Relaxed crystal structures

Lu3TaO7 (C2221), relaxed in r2SCANh:
{"group": "C222_1", "cell": {"a": 7.429, "b": 10.318, "c": 7.296}, "sites": [["Lu", "4a", 0.0386, 0, 0], ["Lu", "8c", 0.2323, 0.2674, 0.7591], ["Ta", "4a", 0.5027, 0, 0], ["O", "4b", 0, 0.1291, 0.25], ["O", "4b", 0, 0.5721, 0.25], ["O", "4b", 0, 0.8596, 0.25], ["O", "8c", 0.1795, 0.3699, 0.0467], ["O", "8c", 0.2071, 0.3765, 0.475]]}

PbTi3O7 (P21/m), relaxed in r2SCANh:
{"group": "P2_1/m", "cell": {"a": 6.586, "b": 3.797, "c": 10.73, "beta": 98.26}, "sites": [["Pb", "2e", 0.0043, 0.25, 0.1502], ["Ti", "2e", 0.2545, 0.25, 0.6553], ["Ti", "2e", 0.5517, 0.25, 0.8987], ["Ti", "2e", 0.6948, 0.25, 0.5652], ["O", "2e", 0.2509, 0.25, 0.8234], ["O", "2e", 0.3552, 0.25, 0.4788], ["O", "2e", 0.4738, 0.25, 0.0729], ["O", "2e", 0.566, 0.25, 0.7143], ["O", "2e", 0.7439, 0.25, 0.3832], ["O", "2e", 0.8323, 0.25, 0.9446], ["O", "2e", 0.9553, 0.25, 0.6288]]}

La3BiO7 (Cmcm), relaxed in r2SCANh:
{"group": "Cmcm", "cell": {"a": 7.838, "b": 11.174, "c": 7.975}, "sites": [["La", "4a", 0, 0, 0], ["La", "8g", 0.2357, 0.2642, 0.25], ["Bi", "4b", 0, 0.5, 0], ["O", "4c", 0, 0.1348, 0.25], ["O", "4c", 0, 0.4325, 0.25], ["O", "4c", 0, 0.8718, 0.25], ["O", "16h", 0.197, 0.3767, 0.5274]]}

Ga3O3(PO4) (R3m), relaxed in r2SCANh:
{"group": "R3m", "cell": {"a": 7.884, "c": 6.72}, "sites": [["Ga", "9b", 0.1298, 0.8702, 0], ["P", "3a", 0, 0, 0.5895], ["O", "3a", 0, 0, 0.8236], ["O", "9b", 0.207, 0.793, 0.772], ["O", "9b", 0.2267, 0.7733, 0.196]]}

Ta3O7F (Cmmm), relaxed in r2SCANh:
{"group": "Cmmm", "cell": {"a": 6.426, "b": 10.692, "c": 3.833}, "sites": [["Ta", "2a", 0, 0, 0], ["Ta", "4i", 0, 0.302, 0], ["O", "2d", 0, 0, 0.5], ["O", "4j", 0, 0.3152, 0.5], ["O", "8p", 0.1911, 0.1464, 0], ["F", "2b", 0.5, 0, 0]]}

Ta3O7F (Cmmm), relaxed in r2SCANh:
{"group": "Cmmm", "cell": {"a": 20.696, "b": 3.834, "c": 3.905}, "sites": [["Ta", "2a", 0, 0, 0], ["Ta", "4g", 0.1844, 0, 0], ["O", "2b", 0.5, 0, 0], ["F", "2d", 0, 0, 0.5], ["O", "4g", 0.093, 0, 0], ["O", "4g", 0.2901, 0, 0], ["O", "4h", 0.1849, 0, 0.5]]}

Ta3O7F (Cmm2), relaxed in r2SCANh:
{"group": "Cmm2", "cell": {"a": 6.422, "b": 10.675, "c": 3.846}, "sites": [["Ta", "2a", 0, 0, 0.032], ["Ta", "4e", 0, 0.302, -0.016], ["O", "2a", 0, 0, 0.5085], ["O", "4e", 0, 0.3145, 0.4952], ["O", "8f", 0.1911, 0.1462, -0.0032], ["F", "2b", 0, 0.5, -0.0036]]}
